Relaxed structures: Al0.625Ga0.375N/AlN on AlN(0001)

Each layer is strained to the substrate's lattice, and an alloy is one quasirandom cell.

A superlattice of the two layers (Al38Ga10N48), relaxed in r2SCAN:
96
Lattice="6.204 0 0 -3.102 5.3728 0 0 0 30.1566" pbc="T T T"
N 0 1.75 0.634
N 3.102 1.75 0.634
N -1.551 4.522 0.618
N 1.551 4.522 0.618
Al 1.551 0.901 1.261
Al 4.653 0.901 1.261
Ga 0 3.582 1.256
Ga 3.102 3.582 1.256
N 1.551 0.935 3.168
N 4.653 0.935 3.168
N 0 3.549 3.2
N 3.102 3.549 3.2
Al 0 1.787 3.797
Al 3.102 1.787 3.797
Ga -1.551 4.485 3.829
Ga 1.551 4.485 3.829
N 0 1.831 5.692
N 3.102 1.831 5.692
N -1.551 4.441 5.787
N 1.551 4.441 5.787
Ga 1.551 0.907 6.365
Ga 4.653 0.907 6.365
Al 0 3.574 6.372
Al 3.102 3.574 6.372
N 1.551 0.902 8.318
N 4.653 0.902 8.318
N 0 3.574 8.275
N 3.102 3.574 8.275
Al 0 1.792 8.896
Al 3.102 1.792 8.896
Al -1.551 4.475 8.871
Al 1.551 4.475 8.871
N 0 1.752 10.786
N 3.102 1.752 10.786
N -1.551 4.518 10.762
N 1.551 4.518 10.762
Al 1.551 0.9 11.405
Al 4.653 0.9 11.405
Ga 0 3.581 11.407
Ga 3.102 3.581 11.407
N 1.551 0.936 13.311
N 4.653 0.936 13.311
N 0 3.544 13.351
N 3.102 3.544 13.351
Al 0 1.781 13.95
Al 3.102 1.781 13.95
Ga -1.551 4.487 13.969
Ga 1.551 4.487 13.969
N 0 1.786 15.854
N 3.102 1.786 15.854
N -1.551 4.478 15.922
N 1.551 4.478 15.922
Al 1.551 0.901 16.473
Al 4.653 0.901 16.473
Al 0 3.572 16.479
Al 3.102 3.572 16.479
N 1.551 0.898 18.365
N 4.653 0.898 18.365
N 0 3.576 18.369
N 3.102 3.576 18.369
Al 0 1.789 18.964
Al 3.102 1.789 18.964
Al -1.551 4.476 18.955
Al 1.551 4.476 18.955
N -1.551 4.477 20.847
N 1.551 4.477 20.847
N 0 1.789 20.853
N 3.102 1.789 20.853
Al 1.551 0.894 21.445
Al 4.653 0.894 21.445
Al 0 3.582 21.442
Al 3.102 3.582 21.442
N 1.551 0.894 23.334
N 4.653 0.894 23.334
N 0 3.582 23.332
N 3.102 3.582 23.332
Al 0 1.791 23.925
Al 3.102 1.791 23.925
Al -1.551 4.476 23.928
Al 1.551 4.476 23.928
N 0 1.791 25.814
N 3.102 1.791 25.814
N -1.551 4.476 25.819
N 1.551 4.476 25.819
Al 1.551 0.896 26.406
Al 4.653 0.896 26.406
Al 0 3.58 26.413
Al 3.102 3.58 26.413
N 1.551 0.898 28.294
N 4.653 0.898 28.294
N 0 3.579 28.306
N 3.102 3.579 28.306
Al 0 1.786 28.895
Al 3.102 1.786 28.895
Al -1.551 4.482 28.889
Al 1.551 4.482 28.889
